Relaxed surfaces of BaThTe3 (Pnma)

Miller indices refer to the conventional cell with roughly a = 10.1 Å, b = 4.5 Å, c = 16.9 Å. A slab's termination, or an adsorbate's site, needn't be the most stable one. Unless it was free, the lattice is the bulk crystal's, which may come from another functional.

A (100) slab (8 Ba, 24 Te and 8 Th atoms), relaxed in r2SCAN:
40
Lattice="4.6514 0 0 0 17.0492 0 0 0 35.6902" pbc="T T F"
Te 3.489 10.8 7.857
Te 1.163 16.508 9.35
Th 1.163 9.637 9.584
Ba 3.489 13.84 9.582
Te 3.489 3.718 9.933
Te 3.489 7.871 10.702
Th 3.489 0.97 10.956
Te 1.163 12.014 11.434
Ba 1.163 5.266 11.984
Te 3.489 15.215 12.804
Te 1.163 1.778 12.975
Ba 3.489 11.712 14.123
Te 1.163 8.809 14.311
Th 1.163 16.197 14.709
Te 3.489 4.837 14.75
Th 3.489 7.587 16.018
Te 1.163 13.45 16.118
Te 3.489 0.483 16.279
Ba 1.163 3.192 16.887
Te 3.489 10.34 17.668
Te 1.163 6.709 18.023
Ba 3.489 13.858 18.803
Te 1.163 16.566 19.411
Te 3.489 3.599 19.572
Th 1.163 9.462 19.672
Te 1.163 12.212 20.94
Th 3.489 0.852 20.981
Te 3.489 8.24 21.38
Ba 1.163 5.337 21.567
Te 3.489 15.271 22.715
Te 1.163 1.834 22.886
Ba 3.489 11.783 23.707
Te 3.489 5.035 24.256
Th 1.163 16.079 24.735
Te 1.163 9.178 24.988
Te 1.163 13.331 25.758
Ba 1.163 3.209 26.108
Th 3.489 7.412 26.107
Te 3.489 0.541 26.34
Te 1.163 6.249 27.833
